Relaxed structures: R32 Ni3Se2(10-11) on I4/mmm Ba3In2O6(001)

5 cells of Ni3Se2(10-11) on 5 of Ba3In2O6(001), with [1-321] along [2-10]; the film is strained by +0.7% and −0.5% in the plane and +0.1% along its normal. The learned potential PET-MAD placed the film on the substrate, for up to three pairs of terminations. DFT then relaxed up to 6 Å on each side of the interface, with the rest of the substrate held and the rest of the film rigid, and the same atoms of each slab alone.

The interface (45 Ba, 30 In, 45 Ni, 90 O and 30 Se atoms), relaxed in r2SCAN+rVV10:
240
Lattice="4.1927 8.3855 0 -8.3855 4.1927 0 0 0 57.6" pbc="T T F"
O -2.101 2.101 7.242
O -6.293 6.294 7.242
O -2.101 6.294 7.242
O 2.092 6.294 7.242
O -2.101 10.487 7.242
Ba -4.191 4.19 7.563
Ba 0.002 4.19 7.563
Ba -4.191 8.383 7.563
Ba 0.002 8.383 7.563
Ba -4.191 12.575 7.563
In -2.096 2.098 9.301
In -6.289 6.29 9.301
In -2.096 6.29 9.301
In 2.096 6.29 9.301
In -2.096 10.483 9.301
O -0.001 2.096 9.698
O -6.29 4.193 9.701
O -2.097 4.193 9.701
O 2.096 4.193 9.701
O -4.194 6.288 9.698
O -0.001 6.288 9.698
O -2.097 8.386 9.701
O 2.096 8.386 9.701
O -4.194 10.481 9.698
O -0.001 10.481 9.698
Ba -4.194 4.191 11.509
Ba -0.001 4.191 11.509
Ba -4.194 8.384 11.509
Ba -0.001 8.384 11.509
Ba 4.192 8.384 11.509
O -4.193 2.096 13.323
O 0 2.096 13.323
O -6.289 4.193 13.323
O -2.096 4.193 13.323
O 2.096 4.193 13.323
O -4.193 6.289 13.323
O 0 6.289 13.323
O -2.096 8.386 13.323
O 2.096 8.385 13.323
O -4.193 10.482 13.323
In -2.096 2.096 13.717
In -6.289 6.289 13.717
In -2.096 6.289 13.717
In 2.096 6.289 13.717
In -2.096 10.482 13.717
Ba 0 0 15.462
Ba -4.193 4.193 15.462
Ba 0 4.193 15.462
Ba -4.193 8.386 15.462
Ba 0 8.386 15.462
O -2.096 2.096 15.799
O -6.289 6.289 15.799
O -2.096 6.289 15.799
O 2.096 6.289 15.799
O -2.096 10.482 15.799
O 0 0 18.007
O -4.193 4.193 18.007
O 0 4.193 18.007
O -4.193 8.386 18.007
O 0 8.386 18.007
Ba -2.096 2.096 18.345
Ba -6.289 6.289 18.345
Ba -2.096 6.289 18.345
Ba 2.096 6.289 18.345
Ba -2.096 10.482 18.345
In 0 0 20.09
In -4.193 4.193 20.09
In 0 4.193 20.09
In -4.193 8.385 20.09
In 0 8.385 20.09
O -4.193 2.096 20.484
O 0 2.096 20.484
O -6.289 4.193 20.484
O -2.096 4.193 20.484
O 2.096 4.193 20.484
O -4.193 6.289 20.484
O 0 6.289 20.484
O -2.096 8.386 20.484
O 2.096 8.385 20.484
O -4.193 10.482 20.484
Ba -2.096 2.096 22.29
Ba -6.289 6.289 22.29
Ba -2.096 6.289 22.29
Ba 2.096 6.289 22.29
Ba -2.096 10.482 22.29
O -4.193 2.096 24.096
O 0 2.096 24.096
O -6.289 4.193 24.096
O -2.096 4.193 24.096
O 2.096 4.193 24.096
O -4.193 6.289 24.096
O 0 6.289 24.096
O -2.096 8.386 24.096
O 2.096 8.385 24.096
O -4.193 10.482 24.096
In 0 0 24.49
In -4.193 4.193 24.49
In 0 4.193 24.49
In -4.193 8.386 24.49
In 0 8.386 24.49
Ba -2.096 2.096 26.234
Ba -6.289 6.289 26.234
Ba -2.096 6.289 26.234
Ba 2.096 6.289 26.234
Ba -2.096 10.482 26.234
O 0 0 26.572
O -4.193 4.193 26.572
O 0 4.193 26.572
O -4.193 8.385 26.572
O 0 8.385 26.572
O -2.096 2.096 28.78
O -6.289 6.289 28.78
O -2.096 6.289 28.78
O 2.096 6.289 28.78
O -2.096 10.482 28.78
Ba 0 0 29.118
Ba -4.193 4.193 29.118
Ba 0 4.193 29.118
Ba -4.193 8.386 29.118
Ba 0 8.386 29.118
In -2.096 2.096 30.862
In -6.289 6.289 30.862
In -2.096 6.289 30.862
In 2.096 6.289 30.862
In -2.096 10.482 30.862
O -4.193 2.096 31.256
O 0 2.096 31.256
O -6.289 4.193 31.256
O -2.096 4.193 31.256
O 2.096 4.193 31.256
O -4.193 6.289 31.256
O 0 6.289 31.256
O -2.096 8.386 31.256
O 2.096 8.385 31.256
O -4.193 10.482 31.256
Ba -4.203 4.176 33.025
Ba -4.245 8.401 33.026
Ba 0.028 4.17 33.066
Ba 0.05 8.409 33.058
Ba 4.157 8.396 33.121
O -2.105 8.41 34.638
O -6.31 4.188 34.809
O -2.078 4.183 34.76
O -4.248 6.301 34.78
O 0.061 6.298 34.778
O -4.261 10.465 34.839
O -4.174 2.101 34.926
O -0.016 2.12 34.982
In -2.083 6.314 34.971
O 2.07 4.172 35.116
O 2.077 8.406 35.12
In -2.117 10.489 35.15
In -6.336 6.248 35.345
In -2.086 2.086 35.403
In 2.096 6.322 35.412
Ba -4.048 4.327 36.823
Ba -4.14 8.289 36.864
Ba -0.123 4.396 36.964
O -2.078 6.39 37.002
Ba -0.26 8.411 37.064
O -2.288 10.274 37.173
O -6.093 5.894 37.421
Ba -3.928 12.325 37.416
O -2.171 2.546 37.455
O 1.962 6.211 37.52
Ni -2.948 2.431 39.221
Ni -5.699 5.683 39.335
Ni 2.136 6.259 39.5
Se 0.74 2.835 39.771
Se -5.013 3.431 39.778
Se -1.684 6.227 39.767
Se 1.718 8.6 39.751
Se -4.089 9.498 39.829
Ni -3.758 7.213 39.947
Ni -1.287 3.979 40.011
Ni -5.872 8.201 40.728
Ni -0.875 1.581 40.809
Ni -3.424 4.898 40.757
Ni 0.018 7.434 40.783
Ni -2.519 10.78 40.943
Ni -5.671 4.517 41.774
Se 1.286 5.741 41.792
Ni 1.063 9.528 41.801
Ni -4.824 10.347 41.843
Ni 0.245 3.628 41.917
Se -7.987 4.109 41.882
Ni -2.253 6.958 41.916
Se -1.238 9.071 41.886
Se -2.171 3.25 41.994
Se -4.661 6.567 41.964
Se 0.961 2.787 43.949
Se -4.938 3.629 43.913
Se -1.548 6.133 43.95
Ni 2.162 6.342 43.942
Se 1.779 8.655 43.913
Se -4.096 9.499 43.919
Ni -0.346 9.693 43.947
Ni -1.167 3.835 43.996
Ni -7.06 4.657 43.954
Ni -3.689 7.19 43.982
Ni -0.752 1.546 45
Ni -3.268 4.9 45
Ni 0.087 7.416 45
Ni -5.783 8.254 45
Ni -2.429 10.77 45
Ni 0.296 3.62 46.042
Ni -5.574 4.459 46.042
Ni -2.22 6.974 46.042
Ni 1.134 9.49 46.042
Ni -4.736 10.328 46.042
Se -2.05 3.215 46.07
Se -7.92 4.053 46.07
Se 1.304 5.73 46.07
Se -4.566 6.569 46.07
Se -1.212 9.085 46.07
Se 1.047 2.788 48.093
Se -4.823 3.627 48.093
Ni -1.164 3.809 48.119
Ni -7.034 4.648 48.119
Se -1.469 6.143 48.093
Ni 2.19 6.325 48.119
Ni -3.68 7.163 48.119
Se 1.886 8.658 48.093
Se -3.984 9.497 48.093
Ni -0.326 9.679 48.119
Ni -0.64 1.571 49.213
Ni -3.155 4.926 49.213
Ni 0.199 7.441 49.213
Ni -5.671 8.28 49.213
Ni -2.317 10.795 49.213
Ni 0.379 3.804 50.046
Ni -5.491 4.643 50.046
Ni -2.136 7.158 50.046
Ni 1.218 9.674 50.046
Ni -4.652 10.512 50.046
Se -1.859 3.272 50.361
Se -7.728 4.11 50.361
Se 1.495 5.787 50.361
Se -4.374 6.626 50.361
Se -1.02 9.141 50.361

The strained slab of R32 Ni3Se2(10-11) alone (45 Ni and 30 Se atoms), relaxed in r2SCAN+rVV10:
75
Lattice="4.1927 8.3855 0 -8.3855 4.1927 0 0 0 24" pbc="T T F"
Se 0.749 2.892 6.653
Se -5.121 3.73 6.653
Se -1.766 6.246 6.653
Se 1.588 8.761 6.653
Se -4.282 9.6 6.653
Ni -1.263 4.01 6.942
Ni -7.133 4.848 6.942
Ni 2.091 6.526 6.942
Ni -3.779 7.364 6.942
Ni -0.425 9.88 6.942
Ni -0.897 1.597 7.786
Ni -3.412 4.951 7.786
Ni -0.058 7.467 7.785
Ni -5.928 8.306 7.786
Ni -2.574 10.821 7.785
Se -2.179 3.24 8.912
Ni 0.214 3.617 8.87
Se -8.048 4.079 8.912
Ni -5.656 4.456 8.87
Se 1.176 5.756 8.912
Se -4.694 6.594 8.912
Ni -2.301 6.972 8.87
Se -1.34 9.11 8.912
Ni 1.053 9.487 8.87
Ni -4.817 10.326 8.87
Se 0.918 2.787 10.931
Se -4.952 3.626 10.931
Se -1.597 6.141 10.931
Se 1.757 8.657 10.931
Se -4.113 9.495 10.931
Ni -1.214 3.827 10.96
Ni -7.084 4.666 10.96
Ni 2.14 6.343 10.96
Ni -3.73 7.182 10.96
Ni -0.376 9.697 10.96
Ni -0.787 1.548 12.002
Ni -3.303 4.902 12.002
Ni 0.051 7.418 12.002
Ni -5.819 8.256 12.002
Ni -2.465 10.772 12.002
Ni 0.26 3.622 13.043
Ni -5.61 4.46 13.043
Ni -2.256 6.976 13.043
Ni 1.099 9.492 13.043
Ni -4.771 10.33 13.043
Se -2.086 3.217 13.072
Se -7.956 4.055 13.072
Se 1.268 5.732 13.072
Se -4.601 6.571 13.072
Se -1.247 9.087 13.072
Se 1.012 2.79 15.094
Se -4.858 3.629 15.094
Ni -1.2 3.811 15.12
Ni -7.07 4.65 15.12
Se -1.504 6.144 15.094
Ni 2.154 6.327 15.12
Ni -3.715 7.165 15.12
Se 1.85 8.66 15.094
Se -4.02 9.499 15.094
Ni -0.361 9.681 15.12
Ni -0.675 1.573 16.214
Ni -3.191 4.927 16.214
Ni 0.163 7.443 16.214
Ni -5.707 8.282 16.214
Ni -2.352 10.797 16.214
Ni 0.344 3.806 17.047
Ni -5.526 4.644 17.047
Ni -2.172 7.16 17.047
Ni 1.182 9.676 17.047
Ni -4.688 10.514 17.047
Se -1.894 3.273 17.362
Se -7.764 4.112 17.362
Se 1.46 5.789 17.362
Se -4.41 6.628 17.362
Se -1.056 9.143 17.362
